Relaxed structures from a DFT study of SiHCl adsorbed on Si-terminated MnP-type RhSi(011) (axes b < a < c)

They can include metastable forms and reference structures, such as a clean host or a free molecule. Learned potentials proposed many of the starting structures, and made any amorphous part.

A slab (ClHRh48Si49), relaxed in rev-vdW-DF2 with the first 48 atoms held:
99
Lattice="13.2151 0 0 -5.5688 11.9845 0 0 0 22.5" pbc="T T F"
Si 12.645 1.027 6
Si 5.431 1.414 6
Si 7.949 4.023 6
Si 0.735 4.41 6
Si 3.253 7.019 6
Si 9.255 7.406 6
Si -1.443 10.016 6
Si 4.559 10.403 6
Rh 10.353 0.718 6.726
Rh 1.421 2.201 6.726
Rh 5.657 3.714 6.726
Rh 9.94 5.197 6.726
Rh 0.961 6.71 6.726
Rh 5.244 8.194 6.726
Rh -3.735 9.707 6.726
Rh 0.548 11.19 6.726
Rh 3.475 0.243 6.992
Rh 7.711 1.756 6.992
Rh -1.221 3.239 6.992
Rh 3.015 4.752 6.992
Rh 7.298 6.235 6.992
Rh -1.681 7.748 6.992
Rh 2.602 9.231 6.992
Rh 6.838 10.744 6.992
Si 3.701 2.543 7.718
Si 9.702 2.93 7.718
Si -0.995 5.539 7.718
Si 5.006 5.926 7.718
Si 7.524 8.535 7.718
Si 0.31 8.922 7.718
Si 2.828 11.531 7.718
Si -4.386 11.918 7.718
Si 0.161 2.173 8.795
Si 6.162 2.559 8.795
Si 8.68 5.169 8.795
Si 1.466 5.556 8.795
Si 3.984 8.165 8.795
Si -3.23 8.552 8.795
Si -0.712 11.161 8.795
Si 5.289 11.548 8.795
Rh 6.848 0.35 9.521
Rh 11.084 1.863 9.521
Rh 2.152 3.346 9.521
Rh 6.388 4.859 9.521
Rh -2.544 6.343 9.521
Rh 1.692 7.856 9.521
Rh 5.975 9.339 9.521
Rh -3.004 10.852 9.521
Rh 4.222 1.4 9.737
Rh 8.437 2.918 9.734
Rh -0.468 4.399 9.742
Rh 8.052 7.393 9.726
Rh -0.953 8.907 9.728
Rh 7.569 11.906 9.739
Rh 3.765 5.935 9.776
Rh 3.336 10.377 9.77
Si 5.779 7.086 10.443
Si 9.121 0.719 10.482
Si 1.933 1.084 10.485
Si 4.416 3.702 10.513
Si 10.447 4.08 10.479
Si -0.279 6.704 10.475
Si 8.257 9.7 10.492
Si 1.033 10.083 10.467
Si 2.292 6.75 11.623
Si 4.765 9.465 11.627
Si 5.624 0.473 11.661
Si 11.712 0.798 11.665
Si 0.937 3.456 11.667
Si 6.993 3.793 11.667
Si 9.421 6.457 11.662
Si -2.373 9.79 11.664
Rh 7.102 6.173 12.239
Rh 3.331 0.169 12.272
Rh 7.713 1.589 12.282
Rh -1.38 3.17 12.265
Rh 3.008 4.571 12.334
Rh -1.698 7.573 12.26
Rh 6.837 10.568 12.284
Rh 2.485 9.091 12.388
Rh 0.722 1.161 12.502
Rh 5.018 2.642 12.532
Rh 9.222 4.167 12.494
Rh 0.308 5.632 12.494
Rh 8.837 8.636 12.511
Rh -0.125 10.14 12.509
Rh 4.138 11.623 12.488
Rh 4.495 7.145 12.598
Si 9.943 1.955 13.036
Si -2.002 5.34 13.039
Si 6.542 8.338 13.042
Si -4.143 10.94 13.047
Si 1.837 11.352 13.042
Si 2.707 2.337 13.071
Si 5.239 4.939 13.094
Si 0.496 7.923 13.061
Si 3.297 8.111 14.371
H 2.42 7.26 15.246
Cl 4.226 9.376 15.754

A slab (ClHRh48Si49), relaxed in rev-vdW-DF2 with the first 48 atoms held:
99
Lattice="13.2151 0 0 -5.5688 11.9845 0 0 0 22.5" pbc="T T F"
Si 12.645 1.027 6
Si 5.431 1.414 6
Si 7.949 4.023 6
Si 0.735 4.41 6
Si 3.253 7.019 6
Si 9.255 7.406 6
Si -1.443 10.016 6
Si 4.559 10.403 6
Rh 10.353 0.718 6.726
Rh 1.421 2.201 6.726
Rh 5.657 3.714 6.726
Rh 9.94 5.197 6.726
Rh 0.961 6.71 6.726
Rh 5.244 8.194 6.726
Rh -3.735 9.707 6.726
Rh 0.548 11.19 6.726
Rh 3.475 0.243 6.992
Rh 7.711 1.756 6.992
Rh -1.221 3.239 6.992
Rh 3.015 4.752 6.992
Rh 7.298 6.235 6.992
Rh -1.681 7.748 6.992
Rh 2.602 9.231 6.992
Rh 6.838 10.744 6.992
Si 3.701 2.543 7.718
Si 9.702 2.93 7.718
Si -0.995 5.539 7.718
Si 5.006 5.926 7.718
Si 7.524 8.535 7.718
Si 0.31 8.922 7.718
Si 2.828 11.531 7.718
Si -4.386 11.918 7.718
Si 0.161 2.173 8.795
Si 6.162 2.559 8.795
Si 8.68 5.169 8.795
Si 1.466 5.556 8.795
Si 3.984 8.165 8.795
Si -3.23 8.552 8.795
Si -0.712 11.161 8.795
Si 5.289 11.548 8.795
Rh 6.848 0.35 9.521
Rh 11.084 1.863 9.521
Rh 2.152 3.346 9.521
Rh 6.388 4.859 9.521
Rh -2.544 6.343 9.521
Rh 1.692 7.856 9.521
Rh 5.975 9.339 9.521
Rh -3.004 10.852 9.521
Rh -0.473 4.386 9.734
Rh 3.748 5.925 9.728
Rh 8.044 7.388 9.742
Rh -0.948 8.916 9.74
Rh 3.346 10.38 9.728
Rh 7.572 11.909 9.736
Rh 4.235 1.428 9.783
Rh 8.441 2.902 9.765
Si 4.425 3.737 10.442
Si 9.146 0.69 10.468
Si 1.93 1.075 10.502
Si 10.459 4.079 10.483
Si -0.266 6.698 10.481
Si 5.755 7.083 10.494
Si 8.249 9.7 10.485
Si 1.063 10.061 10.475
Si 5.6 0.427 11.629
Si 7.026 3.822 11.617
Si 11.705 0.803 11.661
Si 0.927 3.446 11.665
Si 9.441 6.462 11.666
Si 2.321 6.771 11.664
Si 4.744 9.465 11.664
Si -2.392 9.788 11.666
Rh 3.04 4.546 12.242
Rh 3.311 0.158 12.305
Rh -1.373 3.168 12.283
Rh 7.14 6.157 12.294
Rh -1.676 7.572 12.269
Rh 2.449 9.142 12.263
Rh 6.829 10.581 12.271
Rh 7.636 1.603 12.407
Rh 0.714 1.166 12.522
Rh 9.239 4.16 12.497
Rh 0.33 5.624 12.496
Rh 4.543 7.159 12.51
Rh 8.83 8.633 12.501
Rh -0.154 10.141 12.494
Rh 4.114 11.652 12.514
Rh 5.023 2.591 12.581
Si 5.237 4.952 13.037
Si -1.98 5.346 13.043
Si 0.555 7.925 13.042
Si 6.532 8.344 13.048
Si 9.959 1.957 13.051
Si 2.704 2.33 13.087
Si -4.155 10.93 13.061
Si 1.838 11.283 13.054
Si 6.543 2.27 14.359
H 7.052 3.409 15.188
Cl 6.047 0.838 15.807
